Relaxed structures: MgHfZn4

In MgHfZn4, every Mg atom was replaced by Al, Ag or Cd. Each began in the structure of MgHfZn4, and the atoms and the lattice relaxed within its symmetry.

MgHfZn4 (P6/mmm), relaxed in PBEsol (our DFT code):
{"group": "P6/mmm", "cell": {"a": 4.283, "c": 6.142}, "sites": [["Hf", "1b", 0, 0, 0.5], ["Mg", "1a", 0, 0, 0], ["Zn", "4h", "1/3", "2/3", 0.2673]]}

MgHfZn4 (P6/mmm), relaxed in LDA (VASP):
{"group": "P6/mmm", "cell": {"a": 4.23, "c": 6.07}, "sites": [["Hf", "1b", 0, 0, 0.5], ["Mg", "1a", 0, 0, 0], ["Zn", "4h", "1/3", "2/3", 0.2667]]}

MgHfZn4 (P6/mmm), relaxed in r2SCAN+D3(BJ)-ATM (our DFT code):
{"group": "P6/mmm", "cell": {"a": 4.285, "c": 6.144}, "sites": [["Hf", "1b", 0, 0, 0.5], ["Mg", "1a", 0, 0, 0], ["Zn", "4h", "1/3", "2/3", 0.2659]]}

AlHfZn4 (P6/mmm), relaxed in PBEsol (our DFT code):
{"group": "P6/mmm", "cell": {"a": 4.298, "c": 5.773}, "sites": [["Al", "1a", 0, 0, 0], ["Hf", "1b", 0, 0, 0.5], ["Zn", "4h", "1/3", "2/3", 0.2559]]}

AlHfZn4 (P6/mmm), relaxed in LDA (VASP):
{"group": "P6/mmm", "cell": {"a": 4.246, "c": 5.73}, "sites": [["Al", "1a", 0, 0, 0], ["Hf", "1b", 0, 0, 0.5], ["Zn", "4h", "1/3", "2/3", 0.2565]]}

AlHfZn4 (P6/mmm), relaxed in r2SCAN+D3(BJ)-ATM (our DFT code):
{"group": "P6/mmm", "cell": {"a": 4.294, "c": 5.783}, "sites": [["Al", "1a", 0, 0, 0], ["Hf", "1b", 0, 0, 0.5], ["Zn", "4h", "1/3", "2/3", 0.2547]]}

AgHfZn4 (P6/mmm), relaxed in PBEsol (our DFT code):
{"group": "P6/mmm", "cell": {"a": 4.262, "c": 5.932}, "sites": [["Ag", "1a", 0, 0, 0], ["Hf", "1b", 0, 0, 0.5], ["Zn", "4h", "1/3", "2/3", 0.2486]]}

AgHfZn4 (P6/mmm), relaxed in LDA (VASP):
{"group": "P6/mmm", "cell": {"a": 4.208, "c": 5.876}, "sites": [["Ag", "1a", 0, 0, 0], ["Hf", "1b", 0, 0, 0.5], ["Zn", "4h", "1/3", "2/3", 0.2476]]}

AgHfZn4 (P6/mmm), relaxed in r2SCAN+D3(BJ)-ATM (our DFT code):
{"group": "P6/mmm", "cell": {"a": 4.273, "c": 5.968}, "sites": [["Ag", "1a", 0, 0, 0], ["Hf", "1b", 0, 0, 0.5], ["Zn", "4h", "1/3", "2/3", 0.2509]]}

CdHfZn4 (P6/mmm), relaxed in PBEsol (our DFT code):
{"group": "P6/mmm", "cell": {"a": 4.302, "c": 6.091}, "sites": [["Cd", "1a", 0, 0, 0], ["Hf", "1b", 0, 0, 0.5], ["Zn", "4h", "1/3", "2/3", 0.2677]]}

CdHfZn4 (P6/mmm), relaxed in LDA (VASP):
{"group": "P6/mmm", "cell": {"a": 4.249, "c": 6.024}, "sites": [["Cd", "1a", 0, 0, 0], ["Hf", "1b", 0, 0, 0.5], ["Zn", "4h", "1/3", "2/3", 0.2672]]}

CdHfZn4 (P6/mmm), relaxed in r2SCAN+D3(BJ)-ATM (our DFT code):
{"group": "P6/mmm", "cell": {"a": 4.311, "c": 6.127}, "sites": [["Cd", "1a", 0, 0, 0], ["Hf", "1b", 0, 0, 0.5], ["Zn", "4h", "1/3", "2/3", 0.2695]]}

AgHfZn4 (P6/mmm), held on the lattice of MgHfZn4, relaxed in r2SCAN (our DFT code):
{"group": "P6/mmm", "cell": {"a": 4.303, "c": 6.19}, "sites": [["Ag", "1a", 0, 0, 0], ["Hf", "1b", 0, 0, 0.5], ["Zn", "4h", "1/3", "2/3", 0.255]]}

AgHfZn4 (P6/mmm), held on the lattice of MgHfZn4, relaxed in PBEsol (our DFT code):
{"group": "P6/mmm", "cell": {"a": 4.283, "c": 6.142}, "sites": [["Ag", "1a", 0, 0, 0], ["Hf", "1b", 0, 0, 0.5], ["Zn", "4h", "1/3", "2/3", 0.2507]]}

AgHfZn4 (P6/mmm), held on the lattice of MgHfZn4, relaxed in LDA (VASP):
{"group": "P6/mmm", "cell": {"a": 4.23, "c": 6.07}, "sites": [["Ag", "1a", 0, 0, 0], ["Hf", "1b", 0, 0, 0.5], ["Zn", "4h", "1/3", "2/3", 0.2498]]}

AgHfZn4 (P6/mmm), held on the lattice of MgHfZn4, relaxed in r2SCAN+D3(BJ)-ATM (our DFT code):
{"group": "P6/mmm", "cell": {"a": 4.286, "c": 6.144}, "sites": [["Ag", "1a", 0, 0, 0], ["Hf", "1b", 0, 0, 0.5], ["Zn", "4h", "1/3", "2/3", 0.2534]]}
